Relaxed structures from a DFT study of SiH4 adsorbed on hydroxylated α-Al2O3(0001), with 5.1 terminal OH and 5.1 bridging OH per nm²

They can include metastable forms and reference structures, such as a clean host or a free molecule. Learned potentials proposed many of the starting structures, and made any amorphous part.

A slab (Al56H32O98Si), relaxed in r2SCAN+rVV10 with the first 56 atoms held:
187
Lattice="12.5758 0 0 -6.2879 10.891 0 0 0 29" pbc="T T F"
H 12.078 0.426 5.001
H 7.579 1.984 5.002
H 3.086 3.545 5.004
H -1.402 5.098 5.001
H 6.686 6.653 5.001
H 2.189 8.203 5
H -2.3 9.76 5
O 7.993 1.371 5.608
O 3.509 2.935 5.607
O -0.982 4.489 5.608
O 7.103 6.043 5.608
O 2.608 7.595 5.608
O -1.886 9.149 5.608
O 6.199 10.703 5.608
H 1.772 1.181 7.071
H 9.855 2.739 7.071
H 5.361 4.297 7.069
H 0.868 5.855 7.068
H -3.622 7.409 7.069
H 4.464 8.963 7.069
H -0.028 10.52 7.068
Al 7.934 1.521 7.303
Al 3.443 3.078 7.303
Al -1.048 4.633 7.303
Al 7.036 6.189 7.303
Al 2.545 7.744 7.303
Al -1.947 9.3 7.302
Al 6.138 10.855 7.303
O 1.209 1.086 7.858
O 9.293 2.642 7.858
O 4.803 4.198 7.859
O 0.311 5.755 7.858
O -4.18 7.31 7.858
O 3.904 8.866 7.857
O -0.588 10.422 7.856
O 10.981 0.625 8.012
O 3.784 1.529 8.037
O 6.489 2.181 8.012
O -0.707 3.085 8.038
O 1.997 3.737 8.011
O 7.378 4.64 8.038
O -2.493 5.293 8.012
O 2.887 6.196 8.038
O 5.591 6.848 8.012
O -1.605 7.752 8.038
O 1.1 8.405 8.012
O 6.479 9.307 8.038
O -3.392 9.96 8.012
O 1.988 10.864 8.038
Al 5.336 1.127 8.858
Al 0.845 2.683 8.858
Al 8.929 4.239 8.858
Al 4.438 5.795 8.858
Al -0.054 7.351 8.858
Al -4.545 8.906 8.858
Al 3.539 10.462 8.858
Al 2.732 0.52 9.203
Al 10.817 2.076 9.204
Al 6.326 3.632 9.203
Al 1.834 5.188 9.202
Al -2.658 6.744 9.202
Al 5.427 8.3 9.203
Al 0.935 9.856 9.202
O 4.305 0.079 10.096
O 6.747 0.548 10.129
O 9.608 0.964 10.143
O -0.187 1.635 10.1
O 2.254 2.104 10.128
O 5.117 2.52 10.139
O 7.898 3.19 10.099
O 10.338 3.659 10.129
O 0.624 4.075 10.141
O 3.406 4.746 10.097
O 5.848 5.216 10.128
O 8.709 5.632 10.139
O -1.086 6.303 10.097
O 1.356 6.771 10.126
O 4.217 7.188 10.14
O 6.998 7.859 10.098
O -3.136 8.328 10.127
O -0.274 8.743 10.139
O 2.508 9.415 10.097
O 4.95 9.885 10.131
O -4.766 10.3 10.141
Al 12.562 0.005 10.959
Al 8.07 1.559 10.958
Al 3.578 3.115 10.953
Al -0.914 4.672 10.954
Al 7.171 6.229 10.953
Al 2.678 7.784 10.951
Al -1.812 9.339 10.953
Al 5.408 1.03 11.461
Al 0.913 2.588 11.463
Al 8.998 4.141 11.462
Al 4.507 5.698 11.461
Al 0.015 7.253 11.46
Al -4.477 8.811 11.461
Al 3.61 10.367 11.463
O 8.362 0.072 12.281
O 11.22 0.49 12.299
O 1.085 0.957 12.322
O 3.869 1.626 12.271
O 6.731 2.043 12.289
O 9.172 2.511 12.326
O -0.627 3.181 12.278
O 2.238 3.6 12.288
O 4.681 4.068 12.318
O 7.459 4.738 12.275
O -2.255 5.155 12.287
O 0.187 5.623 12.318
O 2.968 6.291 12.275
O 5.83 6.712 12.288
O 8.271 7.181 12.316
O -1.524 7.85 12.273
O 1.339 8.265 12.282
O 3.783 8.735 12.318
O 6.561 9.409 12.28
O -3.151 9.823 12.286
O -0.708 10.29 12.319
Al 2.66 0.513 13.214
Al 10.742 2.073 13.225
Al 6.253 3.626 13.218
Al 1.757 5.181 13.221
Al -2.734 6.739 13.216
Al 5.353 8.295 13.221
Al 0.863 9.846 13.221
Al 3.652 3.021 13.55
Al 2.747 7.684 13.546
Al 8.141 1.464 13.56
Al -0.848 4.578 13.553
Al 7.237 6.134 13.551
Al -1.742 9.243 13.552
Al -6.233 10.805 13.563
O 6.986 0.412 14.41
O 9.693 1.057 14.399
O 2.501 1.963 14.393
O 5.2 2.613 14.377
O -2.002 3.527 14.411
O 0.7 4.171 14.375
O 6.085 5.08 14.404
O 8.787 5.73 14.372
O 1.594 6.635 14.403
O 4.295 7.283 14.377
O -2.898 8.192 14.402
O -0.195 8.835 14.379
O 5.19 9.751 14.413
O -4.682 10.394 14.38
O 2.371 9.279 14.537
O -0.299 1.513 14.591
O 7.773 3.059 14.566
O 3.282 4.609 14.572
O -1.213 6.171 14.56
O 6.872 7.727 14.563
O -2.107 10.836 14.561
Al 5.538 1.067 15.118
Al 1.072 2.634 15.115
Al 9.127 4.189 15.118
Al 4.64 5.738 15.117
Al 0.149 7.289 15.118
Al -4.342 8.847 15.118
Al 3.731 10.386 15.112
H 1.837 9.178 15.343
H 11.697 1.431 15.368
H 7.213 2.961 15.354
H 2.738 4.489 15.37
H -1.767 6.072 15.353
H 6.322 7.62 15.358
H -2.664 10.732 15.35
O 5.46 1.217 16.812
O 1.171 2.844 16.806
O 9.041 4.368 16.809
O 4.595 5.905 16.811
O 0.079 7.425 16.812
O -4.4 8.992 16.812
O 3.58 10.4 16.812
H 10.881 2.221 17.204
H 5.875 0.609 17.423
H 1.725 2.286 17.352
H 9.46 3.758 17.416
H 5.02 5.304 17.42
H 0.491 6.81 17.417
H -3.989 8.378 17.419
H 3.913 9.692 17.363
H -0.209 0.518 18.09
Si 11.414 1.595 18.445
H 10.286 1.052 19.236
H -0.48 2.637 19.247

A slab (Al56H32O98Si), relaxed in r2SCAN+rVV10 with the first 56 atoms held:
187
Lattice="12.5758 0 0 -6.2879 10.891 0 0 0 29" pbc="T T F"
H 12.078 0.426 5.001
H 7.579 1.984 5.002
H 3.086 3.545 5.004
H -1.402 5.098 5.001
H 6.686 6.653 5.001
H 2.189 8.203 5
H -2.3 9.76 5
O 7.993 1.371 5.608
O 3.509 2.935 5.607
O -0.982 4.489 5.608
O 7.103 6.043 5.608
O 2.608 7.595 5.608
O -1.886 9.149 5.608
O 6.199 10.703 5.608
H 1.772 1.181 7.071
H 9.855 2.739 7.071
H 5.361 4.297 7.069
H 0.868 5.855 7.068
H -3.622 7.409 7.069
H 4.464 8.963 7.069
H -0.028 10.52 7.068
Al 7.934 1.521 7.303
Al 3.443 3.078 7.303
Al -1.048 4.633 7.303
Al 7.036 6.189 7.303
Al 2.545 7.744 7.303
Al -1.947 9.3 7.302
Al 6.138 10.855 7.303
O 1.209 1.086 7.858
O 9.293 2.642 7.858
O 4.803 4.198 7.859
O 0.311 5.755 7.858
O -4.18 7.31 7.858
O 3.904 8.866 7.857
O -0.588 10.422 7.856
O 10.981 0.625 8.012
O 3.784 1.529 8.037
O 6.489 2.181 8.012
O -0.707 3.085 8.038
O 1.997 3.737 8.011
O 7.378 4.64 8.038
O -2.493 5.293 8.012
O 2.887 6.196 8.038
O 5.591 6.848 8.012
O -1.605 7.752 8.038
O 1.1 8.405 8.012
O 6.479 9.307 8.038
O -3.392 9.96 8.012
O 1.988 10.864 8.038
Al 5.336 1.127 8.858
Al 0.845 2.683 8.858
Al 8.929 4.239 8.858
Al 4.438 5.795 8.858
Al -0.054 7.351 8.858
Al -4.545 8.906 8.858
Al 3.539 10.462 8.858
Al 2.733 0.52 9.203
Al 10.817 2.076 9.202
Al 6.324 3.633 9.202
Al 1.834 5.189 9.203
Al -2.658 6.744 9.202
Al 5.427 8.3 9.203
Al 0.936 9.856 9.203
O 4.305 0.079 10.1
O 6.745 0.548 10.128
O 9.607 0.963 10.14
O -0.186 1.635 10.097
O 2.255 2.105 10.129
O 5.115 2.52 10.14
O 7.896 3.191 10.096
O 10.338 3.659 10.125
O 0.624 4.076 10.139
O 3.405 4.748 10.099
O 5.846 5.216 10.128
O 8.708 5.632 10.138
O -1.085 6.304 10.097
O 1.357 6.773 10.131
O 4.217 7.187 10.142
O 7 7.858 10.097
O -3.134 8.327 10.13
O -0.273 8.744 10.142
O 2.508 9.414 10.099
O 4.949 9.883 10.128
O -4.764 10.299 10.14
Al -0.915 4.673 10.95
Al 12.561 0.003 10.954
Al 8.069 1.56 10.952
Al 3.578 3.117 10.955
Al 7.17 6.228 10.953
Al 2.68 7.785 10.958
Al -1.811 9.338 10.958
Al 5.405 1.029 11.463
Al 0.915 2.587 11.462
Al 8.997 4.143 11.458
Al 4.505 5.699 11.463
Al 0.018 7.255 11.463
Al -4.473 8.81 11.462
Al 3.609 10.367 11.463
O 8.355 0.07 12.273
O 11.222 0.488 12.287
O 1.088 0.957 12.32
O 3.867 1.626 12.277
O 6.727 2.044 12.287
O 9.168 2.513 12.313
O -0.625 3.18 12.274
O 2.237 3.601 12.29
O 4.678 4.069 12.32
O 7.458 4.738 12.273
O -2.255 5.153 12.28
O 0.19 5.623 12.317
O 2.968 6.295 12.283
O 5.83 6.712 12.287
O 8.274 7.179 12.319
O -1.519 7.852 12.28
O 1.34 8.269 12.297
O 3.781 8.735 12.32
O 6.564 9.406 12.273
O -3.15 9.823 12.29
O -0.708 10.29 12.327
Al 2.659 0.514 13.219
Al 10.739 2.071 13.217
Al 6.25 3.627 13.218
Al 1.757 5.185 13.224
Al -2.73 6.735 13.219
Al 5.355 8.293 13.217
Al 0.864 9.852 13.226
Al 8.134 1.467 13.547
Al -0.848 4.573 13.544
Al 3.644 3.022 13.553
Al 7.24 6.132 13.552
Al 2.75 7.693 13.561
Al -1.738 9.243 13.561
Al -6.229 10.801 13.552
O 6.984 0.416 14.408
O 9.682 1.063 14.364
O 2.491 1.969 14.406
O 5.194 2.616 14.379
O -2 3.524 14.401
O 0.699 4.173 14.377
O 6.086 5.08 14.403
O 8.787 5.724 14.379
O 1.591 6.645 14.417
O 4.3 7.28 14.384
O -2.895 8.192 14.408
O -0.186 8.838 14.402
O 5.195 9.743 14.397
O -4.681 10.393 14.379
O -1.227 6.167 14.527
O -0.312 1.498 14.575
O 7.769 3.06 14.557
O 3.276 4.616 14.569
O 6.875 7.725 14.56
O 2.4 9.302 14.57
O -2.107 10.839 14.568
Al 5.539 1.073 15.12
Al 1.045 2.628 15.118
Al 9.131 4.178 15.115
Al 4.642 5.732 15.118
Al 0.128 7.274 15.119
Al -4.342 8.846 15.117
Al 3.767 10.425 15.115
H -1.762 6.073 15.334
H 11.716 1.38 15.371
H 7.218 2.957 15.351
H 2.729 4.503 15.364
H 6.321 7.623 15.352
H 1.848 9.175 15.358
H -2.667 10.738 15.356
O 5.481 1.23 16.814
O 1.009 2.808 16.81
O 9.056 4.308 16.811
O 4.602 5.846 16.82
O -0.09 7.289 16.812
H 2.75 7.93 16.76
O -4.424 8.989 16.811
O 3.855 10.691 16.798
H 5.891 0.623 17.429
H 1.428 2.206 17.424
H 9.468 3.687 17.411
H 5.054 5.226 17.393
H 0.179 6.572 17.386
H -4.005 8.38 17.419
H 4.385 10.15 17.384
Si 2.715 7.932 18.235
H 2.259 6.609 18.723
H 4.078 8.222 18.748
H 1.789 8.985 18.715

A slab (Al56H32O98Si), relaxed in r2SCAN+rVV10 with the first 56 atoms held:
187
Lattice="12.5758 0 0 -6.2879 10.891 0 0 0 29" pbc="T T F"
H 12.078 0.426 5.001
H 7.579 1.984 5.002
H 3.086 3.545 5.004
H -1.402 5.098 5.001
H 6.686 6.653 5.001
H 2.189 8.203 5
H -2.3 9.76 5
O 7.993 1.371 5.608
O 3.509 2.935 5.607
O -0.982 4.489 5.608
O 7.103 6.043 5.608
O 2.608 7.595 5.608
O -1.886 9.149 5.608
O 6.199 10.703 5.608
H 1.772 1.181 7.071
H 9.855 2.739 7.071
H 5.361 4.297 7.069
H 0.868 5.855 7.068
H -3.622 7.409 7.069
H 4.464 8.963 7.069
H -0.028 10.52 7.068
Al 7.934 1.521 7.303
Al 3.443 3.078 7.303
Al -1.048 4.633 7.303
Al 7.036 6.189 7.303
Al 2.545 7.744 7.303
Al -1.947 9.3 7.302
Al 6.138 10.855 7.303
O 1.209 1.086 7.858
O 9.293 2.642 7.858
O 4.803 4.198 7.859
O 0.311 5.755 7.858
O -4.18 7.31 7.858
O 3.904 8.866 7.857
O -0.588 10.422 7.856
O 10.981 0.625 8.012
O 3.784 1.529 8.037
O 6.489 2.181 8.012
O -0.707 3.085 8.038
O 1.997 3.737 8.011
O 7.378 4.64 8.038
O -2.493 5.293 8.012
O 2.887 6.196 8.038
O 5.591 6.848 8.012
O -1.605 7.752 8.038
O 1.1 8.405 8.012
O 6.479 9.307 8.038
O -3.392 9.96 8.012
O 1.988 10.864 8.038
Al 5.336 1.127 8.858
Al 0.845 2.683 8.858
Al 8.929 4.239 8.858
Al 4.438 5.795 8.858
Al -0.054 7.351 8.858
Al -4.545 8.906 8.858
Al 3.539 10.462 8.858
Al 2.733 0.52 9.203
Al 10.817 2.076 9.203
Al 6.325 3.632 9.202
Al 1.834 5.189 9.202
Al -2.658 6.744 9.202
Al 5.427 8.3 9.203
Al 0.936 9.856 9.203
O 4.305 0.079 10.099
O 6.745 0.547 10.129
O 9.607 0.963 10.141
O -0.186 1.635 10.097
O 2.254 2.105 10.128
O 5.115 2.52 10.139
O 7.897 3.191 10.097
O 10.338 3.659 10.126
O 0.624 4.076 10.139
O 3.405 4.748 10.097
O 5.847 5.216 10.127
O 8.709 5.632 10.139
O -1.085 6.304 10.098
O 1.357 6.774 10.131
O 4.217 7.188 10.141
O 7 7.858 10.097
O -3.134 8.327 10.129
O -0.273 8.744 10.143
O 2.507 9.414 10.1
O 4.948 9.883 10.128
O -4.764 10.299 10.139
Al 12.561 0.003 10.953
Al 8.069 1.561 10.954
Al 3.578 3.117 10.953
Al -0.915 4.673 10.951
Al 7.171 6.227 10.953
Al 2.68 7.785 10.959
Al -1.811 9.339 10.958
Al 5.405 1.03 11.462
Al 0.914 2.587 11.461
Al 8.998 4.142 11.46
Al 4.505 5.7 11.461
Al 0.017 7.255 11.463
Al -4.473 8.809 11.461
Al 3.608 10.367 11.463
O 8.356 0.07 12.279
O 11.221 0.489 12.288
O 1.088 0.956 12.318
O 3.866 1.627 12.274
O 6.728 2.044 12.287
O 9.169 2.511 12.318
O -0.625 3.18 12.275
O 2.237 3.601 12.288
O 4.678 4.069 12.316
O 7.459 4.738 12.274
O -2.254 5.153 12.282
O 0.189 5.624 12.318
O 2.968 6.297 12.279
O 5.831 6.712 12.286
O 8.274 7.179 12.319
O -1.519 7.851 12.281
O 1.339 8.27 12.299
O 3.78 8.737 12.322
O 6.564 9.406 12.271
O -3.15 9.822 12.289
O -0.709 10.29 12.326
Al 2.66 0.515 13.218
Al 10.74 2.069 13.221
Al 6.249 3.628 13.216
Al 1.76 5.184 13.221
Al -2.73 6.735 13.221
Al 5.355 8.292 13.215
Al 0.861 9.852 13.226
Al -0.847 4.573 13.546
Al -6.229 10.8 13.55
Al 8.134 1.467 13.553
Al 3.644 3.023 13.55
Al 7.241 6.132 13.552
Al 2.75 7.694 13.563
Al -1.74 9.243 13.561
O 6.981 0.416 14.411
O 9.683 1.059 14.375
O 2.493 1.969 14.404
O 5.194 2.619 14.371
O -1.999 3.523 14.403
O 0.702 4.172 14.377
O 6.085 5.081 14.402
O 8.788 5.723 14.378
O 1.597 6.639 14.412
O 4.301 7.282 14.38
O -2.895 8.191 14.409
O -0.188 8.836 14.399
O 5.196 9.742 14.393
O -4.681 10.393 14.378
O -1.223 6.168 14.537
O -0.311 1.498 14.572
O 7.77 3.06 14.562
O 3.279 4.616 14.563
O 6.876 7.725 14.561
O 2.396 9.292 14.59
O -2.108 10.839 14.566
Al 5.534 1.079 15.117
Al 1.047 2.627 15.117
Al 9.132 4.178 15.118
Al 4.641 5.735 15.118
Al 0.139 7.274 15.113
Al -4.343 8.847 15.118
Al 3.766 10.414 15.114
H -1.759 6.066 15.342
H 11.721 1.379 15.37
H 7.215 2.96 15.354
H 2.729 4.508 15.358
H 6.319 7.622 15.351
H 1.817 9.212 15.368
H -2.668 10.742 15.355
O 5.449 1.261 16.808
O 1.001 2.793 16.81
O 9.068 4.319 16.812
O 4.58 5.878 16.812
O -0.009 7.29 16.813
O -4.42 8.996 16.812
O 3.861 10.62 16.806
H 0.988 9.988 17.185
H 5.866 0.652 17.417
H 1.424 2.19 17.419
H 9.487 3.708 17.416
H 4.993 5.265 17.418
H 0.348 6.598 17.37
H -4.005 8.386 17.421
H 4.405 10.056 17.355
H 2.482 8.292 18.074
Si 1.525 9.367 18.427
H 0.399 8.823 19.22
H 2.206 10.415 19.222

A slab (Al56H32O98Si), relaxed in r2SCAN+rVV10 with the first 56 atoms held:
187
Lattice="12.5758 0 0 -6.2879 10.891 0 0 0 29" pbc="T T F"
H 12.078 0.426 5.001
H 7.579 1.984 5.002
H 3.086 3.545 5.004
H -1.402 5.098 5.001
H 6.686 6.653 5.001
H 2.189 8.203 5
H -2.3 9.76 5
O 7.993 1.371 5.608
O 3.509 2.935 5.607
O -0.982 4.489 5.608
O 7.103 6.043 5.608
O 2.608 7.595 5.608
O -1.886 9.149 5.608
O 6.199 10.703 5.608
H 1.772 1.181 7.071
H 9.855 2.739 7.071
H 5.361 4.297 7.069
H 0.868 5.855 7.068
H -3.622 7.409 7.069
H 4.464 8.963 7.069
H -0.028 10.52 7.068
Al 7.934 1.521 7.303
Al 3.443 3.078 7.303
Al -1.048 4.633 7.303
Al 7.036 6.189 7.303
Al 2.545 7.744 7.303
Al -1.947 9.3 7.302
Al 6.138 10.855 7.303
O 1.209 1.086 7.858
O 9.293 2.642 7.858
O 4.803 4.198 7.859
O 0.311 5.755 7.858
O -4.18 7.31 7.858
O 3.904 8.866 7.857
O -0.588 10.422 7.856
O 10.981 0.625 8.012
O 3.784 1.529 8.037
O 6.489 2.181 8.012
O -0.707 3.085 8.038
O 1.997 3.737 8.011
O 7.378 4.64 8.038
O -2.493 5.293 8.012
O 2.887 6.196 8.038
O 5.591 6.848 8.012
O -1.605 7.752 8.038
O 1.1 8.405 8.012
O 6.479 9.307 8.038
O -3.392 9.96 8.012
O 1.988 10.864 8.038
Al 5.336 1.127 8.858
Al 0.845 2.683 8.858
Al 8.929 4.239 8.858
Al 4.438 5.795 8.858
Al -0.054 7.351 8.858
Al -4.545 8.906 8.858
Al 3.539 10.462 8.858
Al 2.732 0.52 9.202
Al 10.817 2.076 9.203
Al 6.325 3.632 9.203
Al 1.834 5.188 9.202
Al -2.657 6.744 9.202
Al 5.427 8.3 9.202
Al 0.935 9.857 9.203
O 4.305 0.08 10.097
O 6.746 0.55 10.131
O 9.607 0.965 10.141
O -0.186 1.635 10.097
O 2.256 2.104 10.129
O 5.117 2.52 10.143
O 7.897 3.191 10.1
O 10.338 3.66 10.128
O 0.626 4.076 10.139
O 3.407 4.746 10.099
O 5.847 5.215 10.129
O 8.708 5.631 10.141
O -1.085 6.302 10.097
O 1.356 6.772 10.128
O 4.218 7.188 10.139
O 6.999 7.858 10.097
O -3.136 8.327 10.126
O -0.274 8.744 10.139
O 2.507 9.415 10.098
O 4.948 9.883 10.127
O -4.766 10.299 10.139
Al 12.56 0.004 10.953
Al 8.07 1.561 10.959
Al 3.578 3.115 10.957
Al -0.913 4.671 10.953
Al 7.17 6.228 10.954
Al 2.68 7.785 10.953
Al -1.813 9.34 10.951
Al 5.407 1.032 11.463
Al 0.916 2.586 11.461
Al 8.998 4.144 11.463
Al 4.507 5.697 11.462
Al 0.016 7.254 11.461
Al -4.476 8.809 11.46
Al 3.607 10.367 11.461
O 8.357 0.073 12.279
O 11.221 0.488 12.286
O 1.088 0.955 12.319
O 3.87 1.627 12.281
O 6.728 2.046 12.298
O 9.169 2.513 12.322
O -0.622 3.182 12.271
O 2.24 3.599 12.289
O 4.681 4.067 12.326
O 7.458 4.737 12.278
O -2.253 5.156 12.288
O 0.19 5.624 12.318
O 2.968 6.294 12.274
O 5.83 6.711 12.287
O 8.271 7.179 12.318
O -1.523 7.847 12.275
O 1.339 8.268 12.288
O 3.779 8.737 12.316
O 6.561 9.406 12.273
O -3.153 9.821 12.282
O -0.709 10.291 12.317
Al 2.659 0.511 13.221
Al 10.745 2.069 13.215
Al 6.251 3.629 13.225
Al 1.761 5.182 13.218
Al -2.734 6.737 13.221
Al 5.351 8.296 13.216
Al 0.861 9.851 13.221
Al -0.839 4.577 13.549
Al -1.745 9.24 13.546
Al 8.139 1.47 13.563
Al 3.649 3.019 13.56
Al 7.236 6.134 13.553
Al 2.746 7.69 13.55
Al -6.234 10.799 13.552
O 6.986 0.415 14.412
O 9.691 1.059 14.38
O 2.494 1.968 14.41
O 5.201 2.613 14.399
O -1.99 3.519 14.393
O 0.709 4.169 14.378
O 6.083 5.083 14.411
O 8.785 5.727 14.376
O 1.594 6.636 14.404
O 4.296 7.286 14.371
O -2.897 8.191 14.403
O -0.196 8.84 14.377
O 5.187 9.748 14.402
O -4.686 10.391 14.378
O -2.121 10.835 14.538
O -0.311 1.501 14.56
O 7.785 3.069 14.59
O 3.282 4.615 14.566
O -1.209 6.165 14.572
O 6.871 7.727 14.562
O 2.381 9.283 14.564
Al 5.529 1.051 15.113
Al 1.047 2.623 15.118
Al 9.156 4.19 15.114
Al 4.635 5.745 15.118
Al 0.149 7.294 15.117
Al -4.342 8.846 15.117
Al 3.743 10.403 15.118
H -2.655 10.732 15.343
H 11.71 1.397 15.351
H 7.206 2.99 15.368
H 2.723 4.517 15.355
H -1.753 6.046 15.37
H 6.316 7.627 15.354
H 1.832 9.175 15.358
O 5.384 1.064 16.814
O 0.968 2.771 16.812
O 9.251 4.394 16.806
O 4.552 5.927 16.808
O 0.103 7.462 16.81
O -4.408 8.986 16.812
O 3.686 10.548 16.812
H 6.379 3.759 17.188
H 5.733 0.364 17.365
H 1.383 2.162 17.422
H 9.794 3.827 17.354
H 4.97 5.318 17.415
H 0.529 6.861 17.42
H -3.993 8.373 17.417
H 4.101 9.935 17.417
H 7.874 2.066 18.08
Si 6.919 3.142 18.431
H 5.794 2.6 19.226
H 7.601 4.192 19.224

A slab (Al56H32O98Si), relaxed in r2SCAN+rVV10 with the first 56 atoms held:
187
Lattice="12.5758 0 0 -6.2879 10.891 0 0 0 29" pbc="T T F"
H 12.078 0.426 5.001
H 7.579 1.984 5.002
H 3.086 3.545 5.004
H -1.402 5.098 5.001
H 6.686 6.653 5.001
H 2.189 8.203 5
H -2.3 9.76 5
O 7.993 1.371 5.608
O 3.509 2.935 5.607
O -0.982 4.489 5.608
O 7.103 6.043 5.608
O 2.608 7.595 5.608
O -1.886 9.149 5.608
O 6.199 10.703 5.608
H 1.772 1.181 7.071
H 9.855 2.739 7.071
H 5.361 4.297 7.069
H 0.868 5.855 7.068
H -3.622 7.409 7.069
H 4.464 8.963 7.069
H -0.028 10.52 7.068
Al 7.934 1.521 7.303
Al 3.443 3.078 7.303
Al -1.048 4.633 7.303
Al 7.036 6.189 7.303
Al 2.545 7.744 7.303
Al -1.947 9.3 7.302
Al 6.138 10.855 7.303
O 1.209 1.086 7.858
O 9.293 2.642 7.858
O 4.803 4.198 7.859
O 0.311 5.755 7.858
O -4.18 7.31 7.858
O 3.904 8.866 7.857
O -0.588 10.422 7.856
O 10.981 0.625 8.012
O 3.784 1.529 8.037
O 6.489 2.181 8.012
O -0.707 3.085 8.038
O 1.997 3.737 8.011
O 7.378 4.64 8.038
O -2.493 5.293 8.012
O 2.887 6.196 8.038
O 5.591 6.848 8.012
O -1.605 7.752 8.038
O 1.1 8.405 8.012
O 6.479 9.307 8.038
O -3.392 9.96 8.012
O 1.988 10.864 8.038
Al 5.336 1.127 8.858
Al 0.845 2.683 8.858
Al 8.929 4.239 8.858
Al 4.438 5.795 8.858
Al -0.054 7.351 8.858
Al -4.545 8.906 8.858
Al 3.539 10.462 8.858
Al 2.733 0.523 9.202
Al 10.816 2.079 9.201
Al 6.322 3.633 9.2
Al 1.834 5.188 9.205
Al -2.655 6.743 9.204
Al 5.425 8.299 9.201
Al 0.935 9.854 9.203
O 4.302 0.076 10.099
O 6.745 0.546 10.128
O 9.607 0.965 10.141
O -0.189 1.636 10.096
O 2.253 2.102 10.125
O 5.115 2.514 10.133
O 7.897 3.192 10.097
O 10.338 3.662 10.128
O 0.623 4.076 10.138
O 3.404 4.749 10.094
O 5.847 5.221 10.121
O 8.709 5.636 10.141
O -1.085 6.302 10.107
O 1.352 6.771 10.129
O 4.217 7.192 10.138
O 7 7.86 10.101
O -3.135 8.326 10.133
O -0.274 8.742 10.141
O 2.508 9.415 10.099
O 4.951 9.886 10.13
O -4.764 10.296 10.142
Al 12.562 0.01 10.946
Al 7.165 6.226 10.949
Al 8.066 1.562 10.951
Al 3.578 3.117 10.96
Al -0.907 4.67 10.962
Al 2.676 7.778 10.958
Al -1.807 9.336 10.952
Al 5.401 1.036 11.458
Al 0.917 2.596 11.464
Al 9.001 4.144 11.456
Al 4.494 5.699 11.461
Al 0.024 7.233 11.478
Al -4.479 8.811 11.457
Al 3.605 10.371 11.456
O 8.36 0.077 12.278
O 11.22 0.495 12.289
O 1.087 0.952 12.31
O 3.87 1.634 12.273
O 6.731 2.043 12.284
O 9.171 2.515 12.319
O -0.631 3.185 12.269
O 2.227 3.589 12.286
O 4.696 4.055 12.268
O 7.464 4.745 12.267
O -2.256 5.156 12.289
O 2.963 6.311 12.272
O 5.83 6.718 12.287
O 8.272 7.192 12.34
O -1.524 7.849 12.29
O 1.332 8.271 12.292
O 3.774 8.747 12.316
O 6.562 9.406 12.287
O -3.157 9.819 12.301
O -0.711 10.293 12.32
O 0.205 5.613 12.352
Al 2.667 0.538 13.195
Al 10.746 2.086 13.214
Al 6.238 3.631 13.192
Al -2.728 6.726 13.218
Al 5.33 8.3 13.203
Al 0.862 9.852 13.214
Al 1.813 5.148 13.333
Al 7.226 6.125 13.548
Al -6.247 10.827 13.538
Al 8.141 1.472 13.551
Al 3.634 3.076 13.569
Al -0.836 4.572 13.555
Al 2.74 7.682 13.552
Al -1.742 9.251 13.552
O 6.992 0.418 14.41
O 9.698 1.07 14.386
O 2.5 1.949 14.403
O 5.198 2.623 14.37
O -2.015 3.533 14.405
O 0.654 4.141 14.433
O 6.075 5.075 14.385
O 8.779 5.738 14.387
O 1.586 6.661 14.44
O 4.298 7.293 14.382
O -2.885 8.193 14.443
O -0.2 8.853 14.392
O 5.189 9.761 14.404
O -4.694 10.398 14.384
O 3.257 4.621 14.461
O 2.374 9.292 14.542
O -2.107 10.847 14.545
O -0.283 1.55 14.556
O 7.769 3.063 14.558
O -1.225 6.175 14.556
O 6.865 7.707 14.611
Al 4.555 5.671 15.044
Al -4.364 8.826 15.037
Al 5.537 1.078 15.092
Al 9.115 4.186 15.11
Al 0.128 7.299 15.119
Al 3.73 10.403 15.104
Al 1.143 2.657 15.225
H 11.692 1.42 15.305
H 7.169 2.99 15.318
H 6.233 7.581 15.339
H 1.813 9.2 15.329
H -2.686 10.811 15.328
H -1.767 6.06 15.354
H 2.618 4.268 15.888
O 2.079 3.702 16.537
H 6.357 10.544 16.521
H 2.704 0.523 16.672
O 5.444 1.222 16.797
H 0.837 1.685 16.76
O 9.057 4.341 16.812
O 4.609 5.784 16.766
O -0.021 7.405 16.82
O -4.387 9.133 16.807
O 3.602 10.511 16.806
Si 1.337 0.128 17.089
H 2.716 3.264 17.115
H 5.241 5.26 17.257
H 5.924 0.64 17.385
H 9.386 3.672 17.411
H 0.454 6.818 17.407
H -3.699 8.76 17.369
H 3.969 9.853 17.396
H 1.272 0.188 18.567
